Relaxed surfaces of Fe4Pt (I4/m)

Miller indices refer to the conventional cell with roughly a = 6.6 Å, c = 2.9 Å. A slab's termination, or an adsorbate's site, needn't be the most stable one. Unless it was free, the lattice is the bulk crystal's, which may come from another functional.

A (121) slab (20 Fe and 5 Pt atoms, net moment 58.4 μB), relaxed in RPBE:
25
Lattice="4.9386 0 0 1.3162 6.3239 0 0 0 22.6972" pbc="T T F"
Fe 2.19 1.216 7.205
Pt 4.457 2.482 7.195
Fe 1.817 3.764 7.155
Fe 3.945 5.073 7.15
Fe 1.332 6.259 7.213
Fe 3.559 0.676 9.203
Fe 2.732 5.687 9.216
Fe 0.914 1.827 9.279
Fe 3.047 3.163 9.272
Pt 5.37 4.432 9.265
Pt 0 0 11.349
Fe 2.312 1.266 11.301
Fe 4.451 2.592 11.292
Fe 1.803 3.732 11.405
Fe 3.943 5.058 11.396
Pt 0.885 1.892 13.432
Fe 3.207 3.161 13.425
Fe 5.34 4.497 13.418
Fe 3.523 0.636 13.482
Fe 2.696 5.648 13.494
Fe 4.923 0.065 15.484
Fe 2.31 1.251 15.547
Fe 4.438 2.56 15.543
Pt 1.798 3.842 15.502
Fe 4.065 5.108 15.492

A (121) slab with H added as an adsorbate (40 Fe, 1 H and 10 Pt atoms, net moment 116.9 μB), relaxed in RPBE with the first 30 atoms held:
51
Lattice="-3.6224 6.3239 0 -6.2548 -6.3239 0 0 0 22.6972" pbc="T T F"
Pt -6.737 -3.842 5.945
Fe -4.438 -2.56 5.905
Fe -7.249 -1.251 5.9
Fe -2.31 -1.251 5.9
Pt -5.421 2.482 5.945
Fe -3.122 3.764 5.905
Fe -4.923 -0.065 5.963
Fe -7.688 1.216 5.955
Fe -2.749 1.216 5.955
Fe -3.607 6.259 5.963
Fe -5.34 -4.497 8.029
Fe -3.207 -3.161 8.022
Pt -5.823 -1.892 8.015
Fe -8.461 -0.636 7.966
Fe -3.523 -0.636 7.966
Fe -6.319 0.676 7.953
Fe -1.38 0.676 7.953
Fe -4.024 1.827 8.029
Fe -1.891 3.163 8.022
Pt -4.507 4.432 8.015
Fe -6.742 -3.732 10.042
Fe -5.426 2.592 10.042
Fe -7.251 -1.266 10.146
Fe -2.312 -1.266 10.146
Pt -4.939 0 10.099
Pt 0 0 10.099
Fe -7.565 1.266 10.051
Fe -2.627 1.266 10.051
Fe -4.451 -2.592 10.155
Fe -3.135 3.732 10.155
Pt -5.359 -4.436 12.186
Fe -7.979 -3.164 12.173
Fe -5.852 -1.825 12.167
Fe -8.494 -0.676 12.241
Fe -6.352 0.639 12.221
Fe -1.415 0.64 12.23
Pt -4.053 1.901 12.181
Fe -6.662 3.166 12.18
Fe -4.539 4.503 12.165
Fe -3.564 -0.666 12.25
Fe -6.266 -6.256 14.231
Pt -4.466 -2.469 14.242
Fe -7.133 -1.226 14.243
Fe -2.191 -1.221 14.235
Pt -3.146 3.841 14.236
Fe -6.747 -3.769 14.292
Fe -4.943 0.067 14.266
Fe -2.631 1.25 14.297
Fe -7.577 1.256 14.303
Fe -5.438 2.548 14.323
H -6.053 1.126 15.247

A (121) slab with H added as an adsorbate (40 Fe, 1 H and 10 Pt atoms, net moment 116.8 μB), relaxed in RPBE with the first 30 atoms held:
51
Lattice="-3.6224 6.3239 0 -6.2548 -6.3239 0 0 0 22.6972" pbc="T T F"
Pt -6.737 -3.842 5.945
Fe -4.438 -2.56 5.905
Fe -7.249 -1.251 5.9
Fe -2.31 -1.251 5.9
Pt -5.421 2.482 5.945
Fe -3.122 3.764 5.905
Fe -4.923 -0.065 5.963
Fe -7.688 1.216 5.955
Fe -2.749 1.216 5.955
Fe -3.607 6.259 5.963
Fe -5.34 -4.497 8.029
Fe -3.207 -3.161 8.022
Pt -5.823 -1.892 8.015
Fe -8.461 -0.636 7.966
Fe -3.523 -0.636 7.966
Fe -6.319 0.676 7.953
Fe -1.38 0.676 7.953
Fe -4.024 1.827 8.029
Fe -1.891 3.163 8.022
Pt -4.507 4.432 8.015
Fe -6.742 -3.732 10.042
Fe -5.426 2.592 10.042
Fe -7.251 -1.266 10.146
Fe -2.312 -1.266 10.146
Pt -4.939 0 10.099
Pt 0 0 10.099
Fe -7.565 1.266 10.051
Fe -2.627 1.266 10.051
Fe -4.451 -2.592 10.155
Fe -3.135 3.732 10.155
Pt -5.371 -4.426 12.182
Fe -7.98 -3.156 12.173
Fe -5.851 -1.819 12.168
Fe -8.5 -0.664 12.248
Fe -3.555 -0.676 12.242
Fe -6.351 0.646 12.228
Fe -1.413 0.645 12.219
Pt -4.044 1.892 12.189
Fe -6.663 3.165 12.173
Fe -4.537 4.503 12.174
Pt -4.445 -2.469 14.243
Fe -7.13 -1.196 14.236
Fe -4.953 0.079 14.233
Pt -3.124 3.838 14.241
Fe -6.254 -6.25 14.254
Fe -6.742 -3.739 14.295
Fe -2.179 -1.186 14.265
Fe -7.565 1.263 14.294
Fe -2.631 1.261 14.312
Fe -5.434 2.586 14.287
H -1.528 0.192 15.236

A (121) slab with N added as an adsorbate (40 Fe, 1 N and 10 Pt atoms, net moment 115.4 μB), relaxed in RPBE with the first 30 atoms held:
51
Lattice="-3.6224 6.3239 0 -6.2548 -6.3239 0 0 0 22.6972" pbc="T T F"
Pt -6.737 -3.842 5.945
Fe -4.438 -2.56 5.905
Fe -7.249 -1.251 5.9
Fe -2.31 -1.251 5.9
Pt -5.421 2.482 5.945
Fe -3.122 3.764 5.905
Fe -4.923 -0.065 5.963
Fe -7.688 1.216 5.955
Fe -2.749 1.216 5.955
Fe -3.607 6.259 5.963
Fe -5.34 -4.497 8.029
Fe -3.207 -3.161 8.022
Pt -5.823 -1.892 8.015
Fe -8.461 -0.636 7.966
Fe -3.523 -0.636 7.966
Fe -6.319 0.676 7.953
Fe -1.38 0.676 7.953
Fe -4.024 1.827 8.029
Fe -1.891 3.163 8.022
Pt -4.507 4.432 8.015
Fe -6.742 -3.732 10.042
Fe -5.426 2.592 10.042
Fe -7.251 -1.266 10.146
Fe -2.312 -1.266 10.146
Pt -4.939 0 10.099
Pt 0 0 10.099
Fe -7.565 1.266 10.051
Fe -2.627 1.266 10.051
Fe -4.451 -2.592 10.155
Fe -3.135 3.732 10.155
Pt -5.368 -4.433 12.182
Fe -7.986 -3.158 12.175
Fe -5.856 -1.821 12.157
Fe -8.499 -0.678 12.245
Fe -6.367 0.64 12.213
Fe -1.412 0.639 12.231
Pt -4.057 1.891 12.174
Fe -6.662 3.165 12.192
Fe -4.537 4.497 12.168
Fe -3.554 -0.672 12.252
Fe -6.245 -6.244 14.24
Pt -4.48 -2.429 14.226
Fe -7.121 -1.217 14.233
Fe -2.181 -1.217 14.232
Pt -3.131 3.856 14.248
Fe -6.743 -3.755 14.281
Fe -4.942 0.103 14.285
Fe -7.567 1.269 14.311
Fe -2.619 1.255 14.281
Fe -5.394 2.607 14.334
N -6.034 1.19 15.272

A (121) slab (40 Fe and 10 Pt atoms, net moment 116.8 μB), relaxed in RPBE with the first 30 atoms held:
50
Lattice="-3.6224 6.3239 0 -6.2548 -6.3239 0 0 0 22.6972" pbc="T T F"
Pt -6.737 -3.842 5.945
Fe -4.438 -2.56 5.905
Fe -7.249 -1.251 5.9
Fe -2.31 -1.251 5.9
Pt -5.421 2.482 5.945
Fe -3.122 3.764 5.905
Fe -4.923 -0.065 5.963
Fe -7.688 1.216 5.955
Fe -2.749 1.216 5.955
Fe -3.607 6.259 5.963
Fe -5.34 -4.497 8.029
Fe -3.207 -3.161 8.022
Pt -5.823 -1.892 8.015
Fe -8.461 -0.636 7.966
Fe -3.523 -0.636 7.966
Fe -6.319 0.676 7.953
Fe -1.38 0.676 7.953
Fe -4.024 1.827 8.029
Fe -1.891 3.163 8.022
Pt -4.507 4.432 8.015
Fe -6.742 -3.732 10.042
Fe -5.426 2.592 10.042
Fe -7.251 -1.266 10.146
Fe -2.312 -1.266 10.146
Pt -4.939 0 10.099
Pt 0 0 10.099
Fe -7.565 1.266 10.051
Fe -2.627 1.266 10.051
Fe -4.451 -2.592 10.155
Fe -3.135 3.732 10.155
Pt -5.368 -4.429 12.181
Fe -7.985 -3.161 12.174
Fe -5.851 -1.824 12.167
Fe -8.497 -0.672 12.243
Fe -3.557 -0.673 12.244
Fe -6.353 0.64 12.229
Fe -1.414 0.64 12.229
Pt -4.053 1.894 12.181
Fe -6.668 3.163 12.174
Fe -4.534 4.5 12.168
Fe -6.269 -6.255 14.232
Pt -4.454 -2.478 14.249
Fe -7.125 -1.21 14.238
Fe -2.186 -1.212 14.238
Fe -4.953 0.07 14.234
Fe -6.754 -3.761 14.288
Fe -7.566 1.254 14.295
Fe -2.628 1.253 14.293
Fe -5.436 2.563 14.29
Pt -3.138 3.845 14.251
